Relaxed point defects in Y3IrO6 (R-3)

Each is one defect in a periodic cell, named by the atoms that it adds and removes. Nearby atoms may have rearranged, and its site needn't be the most stable one. Unless it was free, the lattice is the bulk crystal's, which may come from another functional.

One interstitial Ca atom (CaIr6O36Y18, charge +2), loosely relaxed in r2SCAN:
61
Lattice="4.8345 -8.3737 0 -4.8345 -8.3737 0 0 0 -9.9957" pbc="T T T"
Ir -4.83 -8.374 -9.827
O -1.254 -12.448 -9.455
O 1.751 -11.611 -9.455
O -0.479 -9.432 -9.455
O 3.189 -8.127 -8.639
Y 0.924 -7.798 -8.551
O -3.79 -7.071 -8.637
Y -2.369 -5.274 -8.551
O 0.617 -1.557 -8.648
Y 1.459 -3.683 -8.547
Ir 0.007 -11.166 -8.416
Y -0.909 -14.265 -8.293
Y 3.147 -10.405 -8.284
Y -2.223 -8.828 -8.287
O -1.016 -6.976 -7.84
O 1.716 -5.775 -7.848
O -0.691 -4.004 -7.836
O 0.675 -12.859 -7.406
O -1.794 -10.897 -7.4
O 1.136 -9.743 -7.396
Ca -4.83 -8.367 -6.672
Ir 0.005 -5.585 -6.724
O -0.794 -14.738 -6.101
O 3.505 -10.064 -6.088
O -2.696 -8.687 -6.089
O 0.728 -7.269 -5.696
O -1.812 -5.368 -5.69
O 1.106 -4.119 -5.699
Y 0.78 -13.36 -5.289
Y -2.282 -10.741 -5.284
Y 1.52 -9.395 -5.281
Y -1.389 -7.428 -4.868
Y 2.304 -5.874 -4.869
Y -0.89 -3.453 -4.869
O -1.118 -12.526 -4.367
O 1.745 -11.461 -4.372
O -0.609 -9.512 -4.369
O 3.004 -8.077 -3.971
O -3.682 -6.914 -3.971
O 0.68 -1.752 -3.971
Ir -4.826 -8.386 -3.888
Ir 0.007 -11.165 -3.305
O -1.238 -7.009 -2.695
O 1.854 -5.936 -2.694
O -0.607 -3.805 -2.693
O 0.645 -12.879 -2.304
O -1.799 -10.858 -2.306
O 1.176 -9.752 -2.314
Y 2.515 -7.991 -1.758
Y -3.339 -6.551 -1.76
Y 0.839 -2.204 -1.754
Ir 0.004 -5.583 -1.71
Y -1.545 -12.98 -1.563
Y 2.356 -11.599 -1.562
Y -0.792 -8.913 -1.562
O -0.687 -15.029 -0.83
O 3.697 -9.829 -0.831
O -2.997 -8.634 -0.83
O 0.699 -7.309 -0.703
O -1.837 -5.323 -0.701
O 1.151 -4.12 -0.701

One interstitial Ca atom (CaIr6O36Y18), loosely relaxed in r2SCAN:
61
Lattice="4.8345 -8.3737 0 -4.8345 -8.3737 0 0 0 -9.9957" pbc="T T T"
Ir -0.006 -0.014 -9.818
O -1.289 -12.406 -9.467
O 1.719 -11.593 -9.467
O -0.533 -9.416 -9.441
O 3.163 -8.152 -8.642
Y 0.91 -7.815 -8.572
O -3.824 -7.129 -8.556
Y -2.368 -5.326 -8.614
Y 1.437 -3.665 -8.573
O 0.568 -1.544 -8.591
Y -0.925 -14.274 -8.379
Ir -0.016 -11.144 -8.409
Y 3.111 -10.416 -8.276
Y -2.277 -8.844 -8.286
O 1.702 -5.788 -7.975
O -0.703 -4.039 -7.922
O -1.071 -7.061 -7.807
O 0.689 -12.891 -7.544
O -1.844 -10.833 -7.37
O 1.123 -9.719 -7.361
Ir 0.015 -5.619 -6.795
Ca 4.705 -8.328 -6.646
O -0.846 -14.648 -6.22
O 3.466 -10.115 -6.133
O -2.884 -8.694 -5.757
O -1.778 -5.364 -5.782
O 1.14 -4.224 -5.771
O 0.745 -7.237 -5.657
Y 0.764 -13.249 -5.395
Y -2.296 -10.801 -5.197
Y 1.596 -9.341 -5.191
Y -0.86 -3.481 -4.879
Y -1.44 -7.349 -4.811
Y 2.379 -5.942 -4.818
O 1.763 -11.447 -4.365
O -0.564 -9.519 -4.447
O -1.122 -12.554 -4.314
Ir -4.284 -8.457 -4.092
O -3.65 -6.508 -4.116
O 0.647 -2.131 -4.102
O 3.247 -8.046 -3.935
Ir 0.012 -11.15 -3.316
O -1.195 -7.027 -2.673
O 1.834 -5.926 -2.665
O -0.71 -3.882 -2.671
O 1.176 -9.722 -2.363
O -1.789 -10.828 -2.321
O 0.584 -12.807 -2.185
Y -3.41 -6.584 -1.955
Y 2.587 -7.995 -1.865
Y 0.794 -2.143 -1.936
Ir -0.014 -5.591 -1.674
Y -1.592 -12.945 -1.574
Y 2.333 -11.606 -1.563
Y -0.795 -8.902 -1.557
O 3.703 -9.827 -0.874
O -0.673 -15.02 -0.841
O -2.986 -8.631 -0.768
O 0.735 -7.345 -0.712
O -1.905 -5.37 -0.74
O 1.117 -4.045 -0.732

One interstitial Ca atom (CaIr6O36Y18, charge -2), loosely relaxed in r2SCAN:
61
Lattice="4.8345 -8.3737 0 -4.8345 -8.3737 0 0 0 -9.9957" pbc="T T T"
Ir 0.004 -0.031 -9.824
O -1.24 -12.521 -9.436
O 1.772 -11.598 -9.377
O -0.532 -9.457 -9.394
O -3.733 -7.044 -8.76
O 3.127 -8.177 -8.735
Y 1.47 -3.701 -8.659
O 0.616 -1.577 -8.624
Y 0.916 -7.823 -8.544
Y -2.381 -5.264 -8.489
Ir -0.015 -11.201 -8.387
Y -0.879 -14.386 -8.276
Y 3.198 -10.373 -8.259
Y -2.297 -8.808 -8.253
O -1.032 -6.979 -7.945
O 1.741 -5.794 -7.933
O -0.644 -4 -7.886
O 0.646 -12.911 -7.36
O -1.866 -10.929 -7.447
O 1.132 -9.751 -7.422
Ir 0.03 -5.626 -6.803
O -0.767 -14.891 -6.153
O 3.414 -10.198 -6.112
O -2.549 -8.678 -6.097
Ca 0.095 -0.268 -5.929
O 0.71 -7.302 -5.772
O -1.762 -5.401 -5.764
O 1.138 -4.29 -5.679
Y -2.253 -10.825 -5.286
Y 1.457 -9.497 -5.268
Y 0.779 -13.471 -5.19
Y -0.809 -3.493 -4.855
Y -1.368 -7.412 -4.767
Y 2.353 -6.069 -4.781
O -1.102 -12.534 -4.395
O 1.757 -11.544 -4.325
O -0.618 -9.543 -4.323
O 0.745 -1.956 -4.25
O 2.621 -8.246 -3.968
O -3.293 -6.735 -3.918
Ir -0.31 -15.895 -3.654
Ir 0.016 -11.199 -3.258
O -0.644 -3.828 -2.685
O -1.1 -7.079 -2.573
O 1.79 -5.891 -2.641
O -1.78 -10.879 -2.272
O 0.638 -12.837 -2.147
O 1.134 -9.871 -2.108
Y 0.81 -2.089 -2.071
Y 2.562 -8.032 -1.793
Y -3.371 -6.599 -1.742
Y -1.549 -13.04 -1.565
Ir 0.01 -5.568 -1.64
Y 2.395 -11.643 -1.49
Y -0.787 -8.96 -1.494
O 3.744 -9.877 -0.843
O -3.007 -8.694 -0.836
O 1.153 -3.983 -0.792
O -0.732 -15.011 -0.671
O 0.712 -7.311 -0.667
O -1.851 -5.318 -0.637

One interstitial Ca atom (CaIr6O36Y18, charge -1, atomic moments summing to 1 μB), loosely relaxed in r2SCAN:
61
Lattice="4.8345 -8.3737 0 -4.8345 -8.3737 0 0 0 -9.9957" pbc="T T T"
Ir 0.005 -0.03 -9.802
O -1.248 -12.512 -9.435
O 1.757 -11.623 -9.4
O -0.511 -9.459 -9.415
O 3.141 -8.164 -8.696
O -3.744 -7.056 -8.713
Y 1.461 -3.69 -8.635
O 0.6 -1.548 -8.553
Y 0.92 -7.813 -8.544
Y -2.371 -5.275 -8.501
Ir -0.014 -11.198 -8.393
Y -0.885 -14.361 -8.277
Y 3.167 -10.389 -8.275
Y -2.264 -8.823 -8.264
O -1.025 -6.984 -7.922
O 1.735 -5.785 -7.915
O -0.652 -4.007 -7.872
O 0.659 -12.902 -7.37
O -1.858 -10.927 -7.435
O 1.123 -9.745 -7.424
Ir 0.029 -5.624 -6.778
Ca 0.086 -0.214 -6.201
O -0.763 -14.852 -6.135
O 3.417 -10.173 -6.122
O -2.556 -8.678 -6.096
O 0.721 -7.292 -5.725
O -1.768 -5.397 -5.734
O 1.141 -4.283 -5.664
Y -2.261 -10.805 -5.266
Y 1.464 -9.484 -5.279
Y 0.81 -13.421 -5.235
Y -0.801 -3.464 -4.852
Y -1.374 -7.413 -4.778
Y 2.358 -6.021 -4.794
O -1.09 -12.556 -4.384
O 1.758 -11.526 -4.33
O -0.61 -9.538 -4.317
O 0.742 -1.959 -4.219
O 2.695 -8.27 -3.94
O -3.392 -6.769 -3.921
Ir -0.25 -16.119 -3.689
Ir 0.014 -11.201 -3.262
O -0.65 -3.837 -2.678
O -1.14 -7.061 -2.589
O 1.822 -5.918 -2.644
O -1.785 -10.881 -2.279
O 0.631 -12.864 -2.178
O 1.133 -9.856 -2.13
Y 0.805 -2.107 -2.045
Y 2.538 -8.029 -1.759
Y -3.362 -6.586 -1.726
Ir 0.012 -5.574 -1.651
Y -1.56 -13.015 -1.547
Y 2.382 -11.638 -1.504
Y -0.798 -8.955 -1.51
O 3.731 -9.879 -0.813
O -3.003 -8.691 -0.811
O 1.147 -4.007 -0.772
O -0.717 -15.024 -0.708
O 0.699 -7.311 -0.669
O -1.834 -5.326 -0.649

One interstitial Ca atom (CaIr6O36Y18, charge +1, atomic moments summing to 0.9 μB), loosely relaxed in r2SCAN:
61
Lattice="4.8345 -8.3737 0 -4.8345 -8.3737 0 0 0 -9.9957" pbc="T T T"
Ir -4.833 -8.374 -9.811
O -1.259 -12.434 -9.454
O -0.474 -9.425 -9.453
O 1.762 -11.601 -9.447
O 3.199 -8.131 -8.606
Y 0.93 -7.809 -8.568
O -3.801 -7.085 -8.599
Y -2.371 -5.29 -8.579
O 0.607 -1.565 -8.645
Y 1.448 -3.688 -8.542
Ir 0.014 -11.159 -8.409
Y -0.909 -14.263 -8.31
Y 3.148 -10.402 -8.258
Y -2.238 -8.834 -8.297
O -1.019 -6.992 -7.853
O 1.699 -5.787 -7.886
O -0.702 -4.016 -7.859
O 0.694 -12.87 -7.432
O -1.805 -10.899 -7.417
O 1.148 -9.727 -7.367
Ir -0.001 -5.593 -6.74
Ca -0.01 -16.698 -6.607
O -0.824 -14.68 -6.148
O 3.522 -10.072 -6.071
O -2.701 -8.696 -6.105
O 0.707 -7.254 -5.669
O -1.804 -5.366 -5.68
O 1.107 -4.131 -5.74
Y 0.767 -13.348 -5.296
Y -2.27 -10.753 -5.297
Y 1.555 -9.362 -5.234
Y -1.429 -7.428 -4.867
Y 2.313 -5.882 -4.852
Y -0.865 -3.461 -4.845
O 1.742 -11.455 -4.388
O -0.607 -9.511 -4.384
O -1.127 -12.519 -4.347
O 3.044 -7.953 -4.02
O -3.786 -6.842 -4.018
O 0.769 -1.925 -3.959
Ir 0.075 -0.152 -3.854
Ir 0.012 -11.154 -3.304
O -1.252 -7.02 -2.705
O 1.844 -5.902 -2.674
O -0.654 -3.823 -2.665
O 1.196 -9.728 -2.357
O 0.635 -12.855 -2.274
O -1.763 -10.845 -2.247
Y 2.566 -7.983 -1.835
Y -3.379 -6.578 -1.837
Y 0.839 -2.196 -1.753
Ir -0.01 -5.592 -1.696
Y -1.547 -12.969 -1.556
Y -0.776 -8.897 -1.558
Y 2.345 -11.594 -1.549
O -0.686 -15.019 -0.814
O 3.689 -9.826 -0.812
O -2.986 -8.628 -0.798
O 0.737 -7.326 -0.719
O -1.88 -5.349 -0.719
O 1.137 -4.125 -0.695
